Relaxed structures: amorphous SiO2/HfO2 with an oxide layer of 75% Nd and 25% Nb

Each slab has the added oxide between SiO2 below and HfO2 above. Learned potentials melted, quenched and relaxed it. DFT then relaxed only its middle, for up to 12 steps.

A slab (Hf24Nb2Nd6O110Si24), relaxed in r2SCAN:
166
Lattice="10.5 0 0 0 10.5 0 0 0 30" pbc="T T F"
O 7.487 4.775 5.441
O 4.785 4.361 5.55
O 6.222 2.207 5.713
O 2.153 3.563 5.91
O 9.976 4.324 5.874
O 9.567 6.902 5.906
Si 6.265 3.812 5.999
O 1.538 8.068 6.126
O 0.274 1.742 6.2
Si 8.825 5.439 6.204
O 9.984 9.557 6.295
O 6.051 10.086 6.273
O 8.296 1.01 6.367
Si 0.625 3.317 6.444
Si 3.409 4.463 6.433
O 2.889 5.972 6.455
O 4.306 8.141 6.53
Si 10.488 8.053 6.644
Si 6.728 1.001 6.697
Si 9.77 0.587 6.787
Si 2.859 7.511 6.894
Si 5.507 8.925 7.276
O 6.395 3.799 7.62
O 8.242 5.737 7.69
O 6.797 7.999 7.714
O 0.604 3.731 7.998
O 3.838 4.085 7.967
O 6.477 1.127 8.325
O 0.049 7.833 8.296
O 9.853 0.628 8.394
Si 7.15 6.618 8.507
O 2.609 7.785 8.478
Si 5.287 4.387 8.629
O 4.895 9.647 8.595
O 5.663 5.964 8.695
Si 1.314 8.356 9.227
O 1.426 9.97 9.267
Si 5.686 0.281 9.448
Si 0.673 3.642 9.575
Si 0.277 0.55 9.725
O 0.991 2.045 9.985
O 7.778 6.805 9.959
O 5.362 3.771 10.121
O 1.734 4.678 10.108
O 9.681 3.99 10.175
O 4.742 1.226 10.368
O 6.769 10.022 10.4
O 1.367 7.856 10.794
O 10.211 0.139 11.157
Si 4.787 2.662 11.175
Si 7.645 6.7 11.545
O 3.388 3.126 11.804
Si 9.456 4.136 11.772
Si 7.073 9.548 11.897
O 6.099 6.6 12.031
O 3.639 7.615 12.003
O 8.118 8.243 11.979
Nd 2.319 5.304 12.114
O 8.616 5.526 12.084
O 8.64 2.792 12.222
Si 2.18 8.394 12.166
O 5.872 2.478 12.392
Nd 1.502 1.693 12.491
O 0.378 4.079 12.532
O 2.115 9.943 12.485
O 5.715 9.122 12.648
O 7.897 0.164 12.696
Si 5.086 7.628 12.841
Si 8.608 1.531 13.23
Nd 10.014 9.223 13.33
O 1.344 7.648 13.356
O 10.03 1.064 13.776
Si 6.272 2.887 13.902
O 6.784 4.361 14.215
O 4.811 7.165 14.317
O 2.508 1.948 14.4
O 7.592 2.01 14.431
O 2.568 5.071 14.403
O 8.339 8.377 14.791
O 5.051 2.636 14.929
Si 3.573 2.17 15.54
Nd 5.125 5.304 15.618
O 0.275 3.835 15.797
O 10.492 9.426 15.823
Nb 1.795 4.836 16.039
Nd 8.561 3.855 16.109
Nd 2.047 8.348 16.245
O 3.283 3.539 16.432
Nb 8.729 9.022 16.431
O 3.696 0.865 16.467
O 0.626 6.442 16.465
O 7.197 5.634 16.559
O 3.314 6.353 16.632
O 7.507 10.408 16.59
O 8.781 7.626 17.901
O 8.949 2.231 18.003
O 5.551 2.157 18.178
O 1.857 10.054 18.161
O 1.817 4.892 18.264
O 5.331 4.909 18.291
O 9.021 4.965 18.278
O 5.413 7.401 18.265
O 1.892 2.095 18.355
O 1.947 7.477 18.405
O 9.175 10.142 18.355
O 5.411 10.164 18.395
Hf 7.138 0.879 18.451
Hf 3.744 1.001 18.482
Hf 0.187 6.245 18.539
Hf 7.092 6.193 18.477
Hf 0.219 1.01 18.659
Hf 3.695 6.27 18.672
Hf 5.483 3.522 19.77
Hf 1.941 3.551 19.821
Hf 8.924 3.581 19.803
Hf 5.448 8.797 19.823
Hf 8.903 8.831 19.86
Hf 1.948 8.904 19.858
O 7.26 2.422 19.966
O 3.742 2.476 19.965
O 0.071 7.712 19.956
O 7.24 7.694 19.986
O 0.109 2.446 20.074
O 3.705 7.733 20.117
O 7.187 4.966 20.187
O 7.239 10.245 20.209
O 3.593 10.26 20.229
O 0.206 4.995 20.253
O 3.602 4.969 20.267
O 0.277 10.282 20.304
O 5.438 3.849 21.931
O 1.935 3.852 21.933
O 8.932 3.851 21.93
O 1.939 9.102 21.937
O 5.433 9.1 21.931
O 8.934 9.1 21.934
O 1.935 1.129 22.129
O 5.433 1.128 22.13
O 8.935 1.127 22.127
O 1.936 6.38 22.128
O 5.435 6.377 22.125
O 8.936 6.379 22.128
Hf 0.185 0.016 22.418
Hf 3.684 0.015 22.419
Hf 7.183 0.015 22.416
Hf 0.184 5.267 22.415
Hf 3.685 5.265 22.414
Hf 7.184 5.265 22.414
Hf 1.935 2.603 23.518
Hf 5.434 2.603 23.518
Hf 8.934 2.603 23.515
Hf 1.937 7.851 23.52
Hf 5.435 7.852 23.516
Hf 8.935 7.852 23.519
O 0.184 1.457 23.942
O 3.683 1.456 23.944
O 7.185 1.457 23.94
O 0.182 3.899 23.889
O 3.686 3.897 23.889
O 7.185 3.899 23.892
O 0.186 6.706 23.942
O 3.686 6.704 23.94
O 7.186 6.706 23.94
O 0.184 9.148 23.893
O 3.688 9.147 23.895
O 7.182 9.148 23.89

A slab (Hf24Nb2Nd6O110Si24), relaxed in r2SCAN:
166
Lattice="10.5 0 0 0 10.5 0 0 0 30" pbc="T T F"
O 8.751 1.072 5.456
O 0.899 1.515 5.572
O 9.747 3.645 5.663
O 7.981 8.925 5.733
O 6.188 0.344 5.933
O 9.071 6.394 5.94
O 3.649 1.097 5.987
Si 9.928 2.061 6.043
Si 7.746 10.481 6.173
O 7.373 4.471 6.312
Si 8.949 4.845 6.445
Si 2.13 1.106 6.571
Si 8.864 7.868 6.615
O 10.311 8.581 6.694
Si 5.07 1.144 6.786
O 5.533 2.681 6.952
O 1.906 10.106 7.147
Si 6.373 3.944 7.462
O 9.815 1.931 7.672
O 2.064 2.247 7.704
O 8.029 0.079 7.779
O 5.334 5.141 7.803
Si 0.784 9.171 7.831
O 9.45 4.824 8.002
O 8.181 7.773 8.1
O 4.922 0.519 8.286
O 1.421 7.861 8.516
Si 9.256 0.728 8.611
O 7.304 3.575 8.756
O 10.433 10.126 8.843
O 3.167 4.187 8.953
Si 4.35 5.271 9.072
Si 2.384 2.801 9.168
O 3.718 6.763 9.151
Si 8.516 4.52 9.313
Si 2.353 7.406 9.741
Si 7.917 7.523 9.694
Si 4.727 0.93 9.853
O 3.332 1.718 9.896
O 8.127 5.94 9.93
O 8.775 1.17 10.065
O 1.164 2.994 10.194
O 5.296 4.918 10.314
O 6.372 7.734 10.257
O 9.025 3.706 10.603
O 2.54 8.737 10.59
O 4.744 10.036 10.637
O 5.761 1.817 10.747
O 8.836 8.412 10.687
O 1.764 6.311 10.778
Si 8.912 2.236 11.245
Si 3.614 9.387 11.58
Si 1.142 2.965 11.836
Si 6.019 7.759 11.845
Si 5.2 4.943 11.892
O 10.259 2.131 12.171
Si 2.086 5.675 12.225
O 7.742 1.961 12.347
Si 6.075 2.089 12.343
O 3.648 5.13 12.338
O 4.494 8.179 12.297
O 0.986 4.5 12.362
Si 8.746 8.604 12.355
O 2.452 2.409 12.534
O 5.986 6.234 12.504
O 2.862 10.383 12.51
O 5.828 3.68 12.58
O 7.097 8.607 12.652
O 9.25 9.993 12.952
O 9.376 7.313 13.052
O 5.338 1.349 13.55
O 2.032 6.544 13.568
Nb 2.822 1.137 14.039
Nd 9.195 1.194 14.362
O 1.087 1.336 14.623
Nd 4.253 6.506 14.575
O 10.072 3.875 14.743
Nd 10.456 6.343 14.665
O 7.495 3.136 14.949
O 3.34 9.998 14.935
O 3.4 2.414 15.348
O 0.759 8.431 15.492
Si 8.691 3.947 15.65
Nd 5.674 2.189 16.029
O 8.518 5.515 16.035
O 5.154 5.138 16.123
O 5.434 7.954 16.122
O 7.571 0.591 16.157
Nd 1.168 3.062 16.384
O 3.003 7.008 16.43
O 10.051 0.513 16.54
Hf 3.616 9.103 16.624
O 8.793 8.442 16.717
O 9.18 3.03 16.908
Nb 0.027 9.227 16.898
Hf 6.828 9.387 16.934
O 0.941 5.305 16.961
O 5.088 10.407 17.078
O 1.986 10.017 17.463
Hf 5.201 6.3 17.702
Hf 8.736 1.315 18.078
O 6.988 2.408 18.224
Nd 8.652 6.353 18.17
O 2.979 2.303 18.284
Hf 2.032 6.305 18.274
O 0.369 7.707 18.346
O 6.715 7.77 18.364
O 3.694 7.918 18.497
O 0.212 2.267 18.561
O 3.763 5.194 18.662
O 6.61 5.165 18.65
O 7.596 10.149 18.704
Hf 1.629 0.847 18.947
O 10.256 10.248 18.976
O 1.506 4.648 19.601
O 8.975 4.672 19.736
Hf 3.343 3.529 19.789
Hf 7.075 3.565 19.785
Hf 6.852 8.825 20.124
O 5.217 9.947 20.094
Hf 10.471 3.494 20.183
Hf 0.239 8.658 20.164
O 1.978 9.854 20.238
O 8.74 2.141 20.318
Hf 3.722 8.737 20.288
O 5.213 3.058 20.388
O 1.809 7.289 20.441
O 8.824 7.851 20.386
O 1.813 2.186 20.558
O 5.334 7.402 20.559
O 0.049 0.266 22.08
O 3.551 0.261 22.078
O 7.055 0.26 22.079
O 0.057 5.517 22.085
O 3.549 5.509 22.083
O 7.05 5.511 22.081
O 0.052 2.794 22.271
O 3.552 2.787 22.275
O 7.054 2.787 22.274
O 0.054 8.043 22.274
O 3.552 8.036 22.277
O 7.054 8.037 22.275
Hf 1.8 1.676 22.561
Hf 5.301 1.674 22.562
Hf 8.804 1.675 22.564
Hf 1.802 6.924 22.569
Hf 5.302 6.923 22.566
Hf 8.804 6.926 22.565
Hf 0.053 4.26 23.666
Hf 3.551 4.259 23.666
Hf 7.053 4.258 23.664
Hf 0.053 9.512 23.665
Hf 3.553 9.51 23.663
Hf 7.054 9.51 23.664
O 1.801 0.305 24.033
O 5.302 0.302 24.035
O 8.801 0.303 24.039
O 1.802 5.553 24.045
O 5.301 5.552 24.038
O 8.8 5.552 24.036
O 1.8 3.111 24.09
O 5.303 3.11 24.089
O 8.804 3.111 24.092
O 1.802 8.364 24.093
O 5.303 8.361 24.089
O 8.804 8.361 24.092

A slab (Hf24Nb2Nd6O110Si24), relaxed in r2SCAN:
166
Lattice="10.5 0 0 0 10.5 0 0 0 30" pbc="T T F"
O 8.5 3.417 5.192
O 6.526 1.433 5.711
Si 7.221 2.867 6.112
O 3.839 0.305 6.28
O 5.876 3.805 6.325
Si 9.366 3.855 6.582
Si 5.399 0.698 6.677
O 9.153 5.465 6.734
O 0.466 3.497 6.802
O 6.089 9.77 6.945
O 1.533 9.385 7.131
Si 2.679 0.043 7.428
O 3.312 3.668 7.425
O 8.234 2.994 7.464
O 7.688 7.738 7.522
Si 4.943 3.433 7.636
O 1.906 1.447 7.66
Si 1.785 3.06 7.727
O 5.182 1.82 7.867
Si 8.811 6.591 7.855
O 10.291 7.312 8.047
Si 6.584 8.789 8.112
Si 1.046 8.331 8.31
O 5.242 8.067 8.735
O 5.672 4.279 8.815
O 2.461 7.602 8.754
O 3.459 9.999 8.774
O 8.081 5.749 9.053
O 1.367 3.552 9.223
O 7.314 9.8 9.161
Si 3.756 8.474 9.306
O 0.505 9.265 9.524
Si 6.747 5.057 9.756
O 5.948 6.227 10.542
O 9.795 3.425 10.842
Si 0.903 3.594 10.783
O 7.257 3.943 10.816
Si 7.554 9.686 10.769
O 3.981 8.137 10.863
Si 0.102 9.038 11.054
O 8.991 9.032 11.073
O 7.428 0.688 11.347
Si 5.377 7.462 11.401
O 1.228 5.011 11.514
O 6.454 8.704 11.488
O 1.553 2.332 11.574
O 0.741 7.64 11.553
Si 8.545 3.815 11.772
O 0.583 10.293 11.949
Si 1.296 6.375 12.427
O 8.725 5.242 12.501
Si 1.375 1.081 12.613
Si 7.253 1.327 12.83
O 8.362 2.618 12.925
O 2.812 6.513 12.891
O 5.189 7.002 12.933
O 5.872 2.149 12.978
O 2.88 0.682 13.106
O 4.584 4.479 13.334
O 8.572 7.829 13.499
O 0.253 6.336 13.713
Si 9.085 6.328 13.667
O 7.424 0.135 13.901
O 0.549 1.423 13.938
Si 4.041 5.957 13.876
Si 5.383 3.273 14.068
Nd 6.433 8.466 14.394
O 1.837 9.118 14.373
Si 3.007 10.205 14.455
Nd 10.109 9.665 14.611
O 4.577 9.863 14.673
O 6.712 3.859 14.842
O 2.89 5.375 15.046
O 4.492 2.497 15.147
O 10.396 3.856 15.057
O 8.532 5.729 15.068
Nd 2.11 3.067 15.235
O 4.918 6.49 15.234
Nb 8.63 3.36 15.287
O 2.654 0.687 15.774
O 8.255 1.688 15.814
Nd 5.887 0.795 16.235
O 9.291 8.117 16.246
Nd 0.06 6.034 16.564
O 6.572 9.077 16.618
O 0.295 10.26 16.647
Nd 6.681 5.662 16.788
Nb 3.493 5.94 16.9
Si 1.545 0.672 17.01
O 8.539 4.111 17.048
O 1.94 4.633 17.119
O 1.276 2.241 17.228
O 2.16 7.326 17.223
O 4.76 4.373 17.286
O 4.901 7.032 17.629
Hf 8.829 8.641 18.105
O 4.891 0.147 18.186
O 2.269 0.034 18.309
O 7.492 7.125 18.456
O 10.371 7.362 18.567
Hf 5.572 8.7 18.581
O 10.337 4.931 18.71
Hf 1.577 8.602 18.821
O 7.767 1.89 18.957
Hf 8.715 3.567 19.048
Hf 1.567 3.76 18.957
O 6.831 4.615 19.006
O 3.317 5.409 19.096
O 7.321 9.674 19.105
O 10.298 9.755 19.152
O 3.126 2.559 19.31
Hf 4.854 3.859 19.318
O 3.564 8.549 19.373
O 10.491 2.472 19.558
Hf 3.728 0.622 19.826
O 5.352 2.066 20.12
Hf 6.932 0.714 20.345
O 5.567 7.458 20.298
Hf 7.144 6.219 20.401
Hf 10.455 6.177 20.417
O 1.652 7.356 20.445
Hf 0.056 0.711 20.455
Hf 3.668 6.805 20.614
O 8.793 7.2 20.744
O 1.476 4.689 20.799
O 8.745 4.659 20.787
O 5.239 10.092 20.784
O 1.884 10.403 20.8
O 5.152 5.058 20.892
O 8.756 0.252 21.032
O 0.003 3.137 22.467
O 3.501 3.129 22.469
O 6.997 3.133 22.471
O 0.002 8.387 22.468
O 3.502 8.381 22.46
O 7.002 8.385 22.464
O 0.003 0.413 22.654
O 3.503 0.408 22.662
O 7.004 0.412 22.657
O 0.001 5.664 22.665
O 3.502 5.655 22.656
O 7.003 5.66 22.659
Hf 5.252 4.54 22.95
Hf 1.752 9.795 22.946
Hf 5.254 9.794 22.946
Hf 8.754 9.796 22.947
Hf 1.749 4.545 22.951
Hf 8.753 4.547 22.952
Hf 0.004 1.88 24.049
Hf 3.503 7.128 24.044
Hf 7.003 7.131 24.047
Hf 3.503 1.878 24.053
Hf 7.003 1.878 24.052
Hf 0.003 7.134 24.053
O 1.749 3.172 24.425
O 5.248 3.173 24.429
O 8.755 3.172 24.422
O 1.755 8.424 24.419
O 5.252 8.423 24.418
O 8.752 8.425 24.42
O 1.751 0.73 24.475
O 5.255 0.731 24.474
O 8.754 0.73 24.475
O 1.755 5.983 24.476
O 5.253 5.982 24.47
O 8.75 5.984 24.481

A slab (Hf24Nb2Nd6O110Si24), relaxed in r2SCAN:
166
Lattice="10.5 0 0 0 10.5 0 0 0 29" pbc="T T F"
O 1.021 2.878 5.037
O 8.848 3.365 5.016
O 9.662 0.844 5.167
O 3.728 3.622 5.202
O 1.872 5.429 5.223
O 8.555 5.945 5.246
O 8.934 8.699 5.164
O 5.6 1.878 5.505
O 6.349 4.383 5.498
Si 10.038 2.383 5.556
Si 2.183 3.877 5.632
Si 7.954 4.515 5.763
O 3.03 7.819 5.851
Si 8.817 10.15 5.899
Si 5.149 3.364 5.95
Si 9.135 7.288 5.965
O 4.617 9.996 6.019
O 7.244 10.468 6.015
O 0.26 7.228 6.143
Si 1.817 6.752 6.178
Si 5.798 0.552 6.395
Si 4.233 8.568 6.685
O 5.679 7.827 6.88
O 10.024 2.492 7.184
O 2.139 3.711 7.253
O 8.223 7.359 7.324
O 8.171 4.303 7.378
O 9.385 9.998 7.4
O 4.959 3.397 7.578
O 2.187 6.271 7.69
O 5.723 0.973 7.977
Si 6.803 7.678 8.049
Si 9.48 3.697 8.126
O 0.044 4.913 8.229
O 3.749 8.803 8.199
O 1.15 9.013 8.197
Si 1.66 4.864 8.285
Si 4.949 2.211 8.66
Si 10.202 9.527 8.681
O 6.436 6.463 9.049
O 6.933 9.024 8.958
Si 2.469 8.758 9.146
O 3.4 2.039 9.172
O 10.368 0.458 9.555
O 9.391 2.993 9.569
O 2.316 4.405 9.713
O 9.354 8.646 9.754
O 5.786 2.459 10.02
O 2.512 7.44 10.083
O 2.576 10.013 10.145
Si 2.658 2.927 10.328
Si 7.83 8.935 10.326
Si 10.196 1.826 10.373
Si 6.416 6.365 10.693
O 1.212 2.339 10.837
O 4.835 6.499 11.105
O 7.255 7.711 11.202
O 7.705 10.305 11.181
O 7.142 5.085 11.271
Si 5.176 1.933 11.419
Si 3.38 7.088 11.428
O 4.651 0.403 11.494
O 3.753 2.846 11.603
Si 3.23 10.09 11.608
O 9.287 1.776 11.748
O 3.58 8.566 12.177
Si 7.951 0.964 12.287
O 10.248 5.923 12.308
O 2.511 6.075 12.313
O 6.515 1.91 12.411
O 2.231 0.198 12.663
Nd 8.421 4.95 13.104
Si 1.099 5.997 13.173
O 8.238 0.531 13.78
Nd 1.646 2.148 13.942
O 6.404 5.895 13.894
O 1.151 4.566 14.021
O 1.147 7.366 14.094
Nd 2.939 9.463 14.65
O 3.455 1.243 14.775
O 0.678 0.27 14.891
O 9.732 2.601 15.062
Nd 5.622 1.398 15.165
O 9.481 5.841 15.239
O 5.163 9.574 15.318
Nb 9.441 0.562 15.488
Nb 5.879 5.379 15.537
O 6.538 3.621 15.586
O 9.204 9.096 15.607
Hf 0.086 7.536 15.829
Hf 0.174 4.293 15.918
O 4.112 5.805 15.903
O 7.542 0.642 16.257
O 1.696 2.974 16.319
O 7.008 6.556 16.525
O 1.714 8.711 16.487
O 1.283 5.918 16.571
Nd 6.87 8.961 16.61
O 9.723 0.854 17.451
O 5.369 1.642 17.466
O 9.498 4.196 17.708
Hf 2.953 5.872 17.739
O 9.58 7.428 17.713
Nd 7.647 2.394 17.828
O 4.036 4.082 17.853
O 4.127 7.677 17.854
O 3.151 0.528 18.049
Hf 2.649 2.544 18.021
Hf 8.157 5.934 18.118
Hf 2.617 9.09 18.254
O 6.796 4.493 18.416
O 6.094 9.584 18.707
O 1.75 4.463 18.775
O 1.766 7.237 18.929
Hf 5.017 0.719 19.244
O 1.06 2.115 19.229
O 7.065 7.121 19.186
O 1.02 9.604 19.319
Hf 10.186 0.604 19.402
Hf 0.019 3.927 19.499
Hf 5.202 3.948 19.511
Hf 5.267 7.779 19.531
Hf 10.432 7.807 19.501
O 6.344 2.21 19.732
O 4.267 5.881 19.842
O 3.783 2.433 19.914
O 9.118 2.372 19.892
O 9.465 5.835 19.872
O 3.892 9.356 19.986
O 9.122 9.392 19.951
O 5.102 0.635 21.609
O 10.349 0.632 21.589
O 5.1 4.133 21.608
O 10.35 4.127 21.593
O 5.103 7.629 21.607
O 10.35 7.633 21.591
O 2.574 0.631 21.796
O 7.821 0.628 21.793
O 2.576 4.127 21.799
O 7.821 4.13 21.786
O 2.577 7.632 21.798
O 7.822 7.628 21.783
Hf 3.692 2.379 22.094
Hf 8.939 2.379 22.071
Hf 3.693 5.88 22.091
Hf 8.94 5.879 22.071
Hf 3.69 9.382 22.09
Hf 8.938 9.379 22.07
Hf 1.097 0.629 23.179
Hf 6.357 0.627 23.19
Hf 1.102 4.126 23.181
Hf 6.357 4.128 23.188
Hf 1.101 7.63 23.179
Hf 6.359 7.626 23.186
O 10.307 2.378 23.546
O 10.308 5.88 23.545
O 10.306 9.384 23.544
O 2.249 2.376 23.615
O 5.063 2.383 23.568
O 7.505 2.38 23.604
O 2.248 5.879 23.608
O 5.061 5.88 23.567
O 7.506 5.879 23.602
O 2.247 9.379 23.612
O 5.061 9.382 23.562
O 7.505 9.373 23.604

A slab (Hf24Nb2Nd6O110Si24), relaxed in r2SCAN:
166
Lattice="10.5 0 0 0 10.5 0 0 0 30" pbc="T T F"
O 0.013 8.662 5.345
O 0.058 4.29 5.353
O 8.322 10.027 5.424
O 9.067 2.102 5.461
O 1.52 6.485 5.596
O 8.272 7.332 5.619
O 6.614 1.457 5.742
O 2.605 4.09 5.718
O 2.578 8.879 5.685
O 8.034 4.657 5.815
Si 9.26 3.594 6.022
Si 9.034 8.709 5.995
Si 8.101 0.973 6.098
Si 1.323 4.971 6.093
Si 1.286 8.006 6.073
O 4.821 10.1 6.108
O 4.25 2.17 6.202
O 4.728 7.453 6.239
O 4.949 4.838 6.541
Si 3.943 8.838 6.535
Si 5.319 1.043 6.598
Si 3.852 3.66 6.63
Si 8.076 6.075 6.622
Si 5.199 6.271 7.245
O 6.773 6.34 7.506
O 9.481 3.463 7.639
O 9.126 8.83 7.619
O 8.233 0.871 7.72
O 1.112 4.947 7.721
O 9.29 6.03 7.704
O 1.049 8.034 7.686
O 3.565 8.89 8.114
O 5.707 0.946 8.188
O 3.523 3.583 8.19
Si 10.117 4.784 8.343
Si 10.39 8.672 8.622
O 4.507 6.543 8.692
Si 7.152 0.854 8.94
O 1.491 1.993 8.967
O 0.223 10.153 9.179
Si 3.656 7.827 9.333
Si 2.819 2.91 9.559
O 7.386 2.296 9.727
O 9.457 4.461 9.812
O 10.243 7.589 9.828
O 2.334 7.19 9.944
O 7.346 10.115 9.887
Si 0.667 1.009 9.982
Nd 7.048 5.639 10.245
O 4.044 2.332 10.422
O 4.476 8.619 10.43
O 9.811 1.849 10.454
Si 8.746 3.024 10.456
O 2.048 4.012 10.536
O 7.293 7.635 10.79
Si 1.004 7.373 10.887
Si 7.349 9.164 11.215
O 1.519 0.752 11.275
O 7.895 3.814 11.564
O 5.498 5.047 11.729
O 0.764 5.963 11.66
O 1.153 8.664 11.755
Nd 5.731 2.598 11.934
Si 1.783 4.708 11.987
Si 4.649 8.912 12.023
O 8.653 9.43 12.098
O 6.087 9.652 12.11
O 3.099 5.371 12.637
O 3.61 9.936 12.592
O 4.675 7.463 12.692
O 7.817 1.335 12.938
Si 4.638 5.854 12.894
Nb 1.699 10.161 12.977
O 1.165 3.743 13.142
Si 8.8 0.065 13.254
O 10.364 0.18 13.453
O 5.424 1.896 14.036
O 1.987 1.338 14.125
O 1.758 8.856 14.225
O 5.105 5.553 14.377
Si 1.617 2.9 14.527
O 8.28 10.191 14.753
Nb 6.986 1.323 14.895
O 3.106 3.295 15.06
O 7.697 2.797 15.639
Nd 10.463 8.78 15.667
O 0.586 3.264 15.77
Nd 3.464 5.277 15.943
O 5.995 0.192 16.048
Nd 3.581 0.917 15.989
Nd 9.199 4.939 16.074
O 0.754 6.634 16.226
O 7.899 6.83 16.191
O 1.593 10.139 16.472
O 5.233 4.98 17.468
Hf 6.592 6.655 17.64
O 2.633 2.234 17.667
O 5.14 1.832 17.76
O 7.776 4.706 17.883
O 5.774 8.52 17.946
O 2.43 5.123 17.995
O 10.45 8.495 17.983
Hf 6.307 0.019 18.098
O 0.225 1.238 18.145
O 10.323 5.011 18.083
Hf 0.904 3.18 18.214
O 3.686 10.286 18.176
Hf 1.042 6.689 18.313
O 7.568 1.724 18.36
Hf 6.356 3.355 18.392
Hf 1.454 9.994 18.425
O 2.463 8.131 18.67
O 8.147 9.871 18.693
O 7.867 6.913 19.111
Hf 3.651 1.65 19.278
O 9.692 3.139 19.435
O 4.793 6.711 19.445
Hf 9.204 1.166 19.503
Hf 4.231 8.636 19.601
Hf 3.645 5.124 19.676
Hf 8.859 5.075 19.735
Hf 9.11 8.433 19.723
O 4.766 3.303 19.834
O 2.035 3.292 19.968
O 10.272 6.785 20.017
O 5.439 10.446 19.974
O 2.226 0.534 20.087
O 10.456 9.917 20.12
O 7.17 3.812 20.239
O 2.144 6.078 20.467
O 7.946 0.96 21.134
O 10.465 1.542 21.347
O 3.026 8.973 21.304
O 10.188 4.713 21.451
O 7.975 5.825 21.509
O 4.558 5.039 21.626
O 8.147 8.656 21.565
O 5.463 8.413 21.707
Hf 1.066 3.208 21.871
Hf 6.05 3.521 21.892
Hf 1.352 10.363 21.907
O 5.355 1.599 22.047
Hf 6.492 10.259 21.974
Hf 0.958 6.47 22.128
O 0.5 8.438 22.243
O 2.379 1.759 22.398
Hf 6.63 6.942 22.654
Hf 9.049 1.444 22.817
O 7.683 2.939 22.939
O 1.994 4.665 22.877
Hf 8.838 4.752 23.034
Hf 3.838 8.579 23.11
O 6.56 5.015 23.341
O 2.541 6.992 23.336
Hf 9.223 8.722 23.276
Hf 3.848 5.252 23.441
O 10.37 10.494 23.427
Hf 3.965 1.349 23.48
O 10.146 3.132 23.46
O 9.921 6.412 23.52
O 7.872 10.4 23.483
O 2.643 10.141 23.64
O 5.156 10.16 23.6
O 4.926 6.965 23.873
O 4.295 3.299 23.955
O 7.689 7.7 24.047
